Relaxed crystal structures

BiSCl (P3m1), relaxed in r2SCAN+rVV10:
{"group": "P3m1", "cell": {"a": 4.015, "c": 6.03}, "sites": [["Bi", "1a", 0, 0, 0], ["S", "1c", "2/3", "1/3", 0.235], ["Cl", "1b", "1/3", "2/3", 0.7057]]}

AsSI (Pna21), relaxed in r2SCAN+rVV10:
{"group": "Pna2_1", "cell": {"a": 8.529, "b": 9.761, "c": 4.201}, "sites": [["As", "4a", 0.097, 0.1173, 0.35], ["S", "4a", 0.3504, 0.4568, 0.2349], ["I", "4a", 0.0099, 0.6732, 0.1949]]}

SbSI (C2/m), relaxed in r2SCAN+D4:
{"group": "C2/m", "cell": {"a": 14.336, "b": 4.079, "c": 8.964, "beta": 134.86}, "sites": [["Sb", "4i", 0.3527, 0, -0.0189], ["S", "4i", 0.3203, 0, 0.2175], ["I", "4i", 0.0777, 0, 0.3033]]}

BiSBr (C2/m), relaxed in r2SCAN+rVV10:
{"group": "C2/m", "cell": {"a": 14.129, "b": 3.998, "c": 8.482, "beta": 135.43}, "sites": [["Bi", "4i", 0.3472, 0, -0.0463], ["S", "4i", 0.3353, 0, 0.247], ["Br", "4i", 0.0792, 0, 0.2914]]}

SbSBr (P21/m), relaxed in r2SCAN+D4:
{"group": "P2_1/m", "cell": {"a": 5.574, "b": 3.991, "c": 8.621, "beta": 114.28}, "sites": [["Sb", "2e", 0.2609, 0.25, 0.1832], ["S", "2e", 0.775, 0.25, 0.0369], ["Br", "2e", 0.165, 0.75, 0.3917]]}

SbSI (C2/m), relaxed in r2SCAN+D4:
{"group": "C2/m", "cell": {"a": 14.359, "b": 4.099, "c": 6.953, "beta": 104.29}, "sites": [["Sb", "4i", 0.2568, 0, 0.7787], ["S", "4i", 0.3478, 0, 0.1337], ["I", "4i", 0.9065, 0, 0.6939]]}

SbSI (P3m1), relaxed in r2SCAN+D4:
{"group": "P3m1", "cell": {"a": 4.043, "c": 6.623}, "sites": [["Sb", "1a", 0, 0, 0], ["S", "1c", "2/3", "1/3", 0.1983], ["I", "1b", "1/3", "2/3", 0.6786]]}

SbSI (C2/m), relaxed in r2SCAN+rVV10:
{"group": "C2/m", "cell": {"a": 14.28, "b": 4.072, "c": 8.881, "beta": 135.01}, "sites": [["Sb", "4i", 0.3515, 0, -0.0226], ["S", "4i", 0.3223, 0, 0.2208], ["I", "4i", 0.0788, 0, 0.3051]]}
